Relaxed structures: P63/mmc Ti2InN(0001) on Fm-3m HfB12(111)

3 cells of Ti2InN(0001) on 1 of HfB12(111), with [01-10] along [10-1]; the film is strained by −1.9% and −1.9% in the plane and +1.4% along its normal. The learned potential PET-MAD placed the film on the substrate, for up to three pairs of terminations. DFT then relaxed up to 6 Å on each side of the interface, with the rest of the substrate held and the rest of the film rigid, and the same atoms of each slab alone.

The interface (36 B, 3 Hf, 6 In, 6 N and 12 Ti atoms), relaxed in r2SCAN+rVV10:
63
Lattice="5.2068 0 0 -2.6034 4.5093 0 0 0 38.4" pbc="T T F"
B 2.607 0.581 6.847
B 1.802 1.966 6.849
B 3.405 1.969 6.848
Hf 5.2 0.007 7.736
B -0.868 2.506 8.099
B 0.868 2.508 8.097
B 0.001 4.012 8.098
B 1.719 0.025 9.564
B 3.486 0.025 9.566
B 0.879 1.478 9.563
B 4.325 1.479 9.565
B 1.763 3.007 9.565
B 3.441 3.008 9.566
B 0.001 1.986 11.012
B -0.883 3.517 11.013
B 0.884 3.517 11.013
Hf 2.603 1.503 11.688
B 0 1.021 12.37
B -1.719 3.999 12.37
B 1.719 3.999 12.37
B 1.768 0 13.814
B 3.439 0 13.814
B -0.884 1.531 13.814
B 0.884 1.531 13.814
B -1.719 2.978 13.814
B 1.719 2.978 13.814
B 0.876 0.523 15.254
B 4.313 0.5 15.258
B 2.616 3.49 15.254
Hf 0.016 2.998 16.215
B 1.704 0.995 16.63
B 3.495 0.979 16.629
B 2.611 2.537 16.629
B 1.727 0.003 18.12
B 4.347 1.477 18.128
B 1.761 3.013 18.125
B 3.502 0.007 18.163
B 0.873 1.475 18.163
B 3.463 3.016 18.157
Ti 0.01 3.001 19.749
Ti 2.61 1.499 19.829
Ti -2.597 4.505 19.8
N -0.847 1.514 21.034
N 1.728 3.007 21.033
N -0.852 4.492 21.035
Ti 3.487 0 22.122
Ti 0.876 1.502 22.123
Ti -1.726 3.011 22.12
In 0.01 0.002 24.529
In 2.614 1.505 24.529
In 0.01 3.008 24.529
Ti 0.877 1.5 26.899
Ti -1.726 3.004 26.899
Ti 0.877 4.507 26.899
N -0.858 1.5 28.037
N 1.745 3.003 28.037
N -0.858 4.506 28.037
Ti 2.614 1.498 29.169
Ti 0.01 3.001 29.169
Ti -2.593 4.504 29.169
In 0.887 1.488 31.642
In -1.716 2.991 31.642
In 0.887 4.495 31.642

The strained slab of P63/mmc Ti2InN(0001) alone (6 In, 6 N and 12 Ti atoms), relaxed in r2SCAN+rVV10:
24
Lattice="5.2068 0 0 -2.6034 4.5093 0 0 0 25.6" pbc="T T F"
Ti 2.601 1.503 6.907
Ti -0.003 3.006 6.906
Ti 2.601 4.509 6.907
N 4.335 1.5 8.027
N 1.731 3.003 8.028
N -0.872 4.506 8.027
Ti 0.863 1.499 9.155
Ti 3.466 3.003 9.155
Ti 0.863 4.506 9.155
In 5.203 0.003 11.559
In 2.6 1.506 11.559
In -0.004 3.009 11.559
Ti 0.864 1.502 13.929
Ti 3.467 3.005 13.929
Ti 0.864 4.508 13.929
N 4.335 1.501 15.067
N 1.732 3.004 15.067
N -0.872 4.507 15.067
Ti 2.6 1.499 16.198
Ti -0.003 3.002 16.198
Ti 2.6 4.505 16.198
In 0.874 1.489 18.671
In 3.477 2.992 18.671
In 0.874 4.495 18.671
